Relaxed crystal structures

Mg16Al13 (I-43m), relaxed in r2SCAN:
{"group": "I-43m", "cell": {"a": 10.444}, "sites": [["Mg", "8c", 0.1681, 0.1681, 0.1681], ["Mg", "24g", 0.1434, 0.1434, 0.4576], ["Al", "2a", 0, 0, 0], ["Al", "24g", 0.0906, 0.0906, 0.7247]]}

Mg17Ga12 (I-43m), relaxed in r2SCAN:
{"group": "I-43m", "cell": {"a": 10.376}, "sites": [["Mg", "2a", 0, 0, 0], ["Mg", "8c", 0.1695, 0.1695, 0.1695], ["Mg", "24g", 0.1464, 0.1464, 0.4613], ["Ga", "24g", 0.0902, 0.0902, 0.7207]]}

Mg13Cd4Al12 (I-43m), relaxed in r2SCAN:
{"group": "I-43m", "cell": {"a": 10.488}, "sites": [["Mg", "2a", 0, 0, 0], ["Cd", "8c", 0.1658, 0.1658, 0.1658], ["Mg", "24g", 0.1413, 0.1413, 0.4517], ["Al", "24g", 0.0917, 0.0917, 0.7228]]}

Mg13In4Al12 (I-43m), relaxed in r2SCAN:
{"group": "I-43m", "cell": {"a": 10.541}, "sites": [["Mg", "2a", 0, 0, 0], ["In", "8c", 0.1714, 0.1714, 0.1714], ["Mg", "24g", 0.1408, 0.1408, 0.455], ["Al", "24g", 0.0916, 0.0916, 0.7231]]}

Mg13Al16 (I-43m), relaxed in r2SCAN:
{"group": "I-43m", "cell": {"a": 10.36}, "sites": [["Mg", "2a", 0, 0, 0], ["Al", "8c", 0.162, 0.162, 0.162], ["Mg", "24g", 0.1415, 0.1415, 0.4487], ["Al", "24g", 0.0902, 0.0902, 0.7248]]}

Mg17Zn12 (I-43m), relaxed in r2SCAN:
{"group": "I-43m", "cell": {"a": 10.177}, "sites": [["Mg", "2a", 0, 0, 0], ["Mg", "8c", 0.1714, 0.1714, 0.1714], ["Mg", "24g", 0.1431, 0.1431, 0.4596], ["Zn", "24g", 0.0896, 0.0896, 0.7246]]}

Mg17Hg12 (I-43m), relaxed in r2SCAN:
{"group": "I-43m", "cell": {"a": 10.72}, "sites": [["Mg", "2a", 0, 0, 0], ["Mg", "8c", 0.1634, 0.1634, 0.1634], ["Mg", "24g", 0.1421, 0.1421, 0.4507], ["Hg", "24g", 0.0962, 0.0962, 0.7038]]}

Mg13Cd4Al12 (I-43m), relaxed in PBEsol:
{"group": "I-43m", "cell": {"a": 10.472}, "sites": [["Mg", "2a", 0, 0, 0], ["Cd", "8c", 0.1656, 0.1656, 0.1656], ["Mg", "24g", 0.141, 0.141, 0.4505], ["Al", "24g", 0.092, 0.092, 0.7224]]}

Mg17Si12 (I-43m), relaxed in r2SCAN:
{"group": "I-43m", "cell": {"a": 10.193}, "sites": [["Mg", "2a", 0, 0, 0], ["Mg", "8c", 0.1744, 0.1744, 0.1744], ["Mg", "24g", 0.1477, 0.1477, 0.4691], ["Si", "24g", 0.0875, 0.0875, 0.7305]]}

Li17Si12 (I-43m), relaxed in r2SCAN:
{"group": "I-43m", "cell": {"a": 9.537}, "sites": [["Li", "2a", 0, 0, 0], ["Li", "8c", 0.1695, 0.1695, 0.1695], ["Li", "24g", 0.1468, 0.1468, 0.4625], ["Si", "24g", 0.0888, 0.0888, 0.7243]]}

Mg17Cd12 (I-43m), relaxed in r2SCAN:
{"group": "I-43m", "cell": {"a": 10.862}, "sites": [["Mg", "2a", 0, 0, 0], ["Mg", "8c", 0.1794, 0.1794, 0.1794], ["Cd", "24g", 0.1351, 0.1351, 0.4445], ["Mg", "24g", 0.0966, 0.0966, 0.7098]]}

Mg13Hg4Al12 (I-43m), relaxed in r2SCAN:
{"group": "I-43m", "cell": {"a": 10.493}, "sites": [["Mg", "2a", 0, 0, 0], ["Hg", "8c", 0.1635, 0.1635, 0.1635], ["Mg", "24g", 0.1403, 0.1403, 0.4459], ["Al", "24g", 0.0923, 0.0923, 0.7227]]}
